Relaxed structures from a DFT study of a free-standing (10-10) film of 2 cation layers cut from wurtzite (P63mc) ZnO; bare

They can include metastable forms, forms that only their symmetry keeps from distorting, and reference structures, such as a clean host or a free molecule. Many lattices were held, and may come from another functional. Learned potentials proposed many of the starting structures, and made any amorphous part.

A film (4 O and 4 Zn atoms), relaxed in r2SCAN+rVV10:
8
Lattice="3.2307 0 0 0 5.2 0 0 0 17.8" pbc="T T F"
O 3.228 2.416 6.991
Zn 3.226 0.635 7.483
Zn 1.612 3.104 7.671
O 1.611 5.021 8.012
O 1.615 2.817 9.787
Zn 1.613 4.735 10.129
Zn 3.23 2.003 10.316
O 3.228 0.222 10.809

A film (4 O and 4 Zn atoms), relaxed in r2SCAN+rVV10:
8
Lattice="3.2307 0 0 0 5.2 0 0 0 17.8" pbc="T T F"
O 0.01 2.957 6.991
Zn 0.011 1.175 7.49
Zn 1.625 3.629 7.703
O 1.626 0.345 8.054
O 1.625 2.944 9.746
Zn 1.625 1.027 10.097
Zn 0.01 3.773 10.311
O 0.01 0.356 10.809
